Relaxed structures from a DFT study of the aqueous cleavage of the Ga-O bond of Ga(OH)2(H2O)-OZn(OH)(H2O)2 (a cluster model of an oxide of In, Ga, Zn or Sn, such as IGZO or ITO) by water; 3 further explicit waters, hydrolysis

They can include metastable forms and fragments. Learned potentials proposed many of the starting structures.

The reactants' complex (1 Ga, 17 H, 11 O and 1 Zn atoms, singlet), relaxed in B3LYP-D4 in a continuum of water:
30
pbc="F F F"
O -1.276 1.722 -2.173
Zn -0.199 1.617 -0.606
O -1.18 1.163 1.137
O 0.924 3.189 0.081
O 1.251 0.238 -0.613
Ga 2.199 0.067 1.009
O 2.853 1.809 1.156
O 0.81 -0.272 2.226
O 3.546 -1.184 0.998
O 0.04 -2.044 -1.505
O -2.223 -0.718 -2.205
O -2.811 -0.881 0.509
O -0.595 -2.428 1.206
H -1.971 2.389 -2.078
H -0.516 0.682 1.705
H -1.872 0.471 0.932
H 1.254 3.782 -0.612
H 1.739 2.782 0.529
H 3.123 2.043 2.056
H 1.089 -0.292 3.154
H 0.909 -0.62 -0.962
H 3.199 -2.074 1.156
H 0.419 -2.604 -2.198
H -0.792 -1.655 -1.88
H -2.773 -0.899 -2.981
H -1.924 0.247 -2.274
H -2.73 -0.873 -0.472
H -2.122 -1.526 0.8
H -0.078 -1.702 1.632
H -0.291 -2.428 0.273

The products' complex (1 Ga, 17 H, 11 O and 1 Zn atoms, singlet), relaxed in B3LYP-D4 in a continuum of water:
30
pbc="F F F"
O 1.57 -0.789 2.807
Zn 0.284 -0.721 1.396
O -1.2 -2.089 1.41
O -0.569 1.112 1.272
O 1.01 -1.008 -0.486
Ga -2.505 -0.233 -1.497
O -2.799 0.937 -0.073
O -3.744 -0.172 -2.867
O -2.573 -1.946 -0.742
O -0.764 0.191 -2.054
O 3.67 0.599 2.06
O 0.652 2.25 -0.866
O 3.034 0.784 -0.537
H 1.823 -1.701 3.012
H -1.816 -2.012 2.155
H -1.767 -2.065 0.555
H -0.056 1.639 0.6
H -1.483 1.04 0.847
H -3.606 0.722 0.418
H -3.716 0.674 -3.337
H -2.355 -2.652 -1.37
H 1.823 -0.447 -0.586
H -0.636 0.048 -3.004
H 0.355 -0.623 -1.141
H 2.876 0.065 2.39
H 3.629 1.441 2.536
H 1.55 1.857 -0.817
H 0.135 1.599 -1.399
H 3.825 0.732 -1.093
H 3.35 0.767 0.41
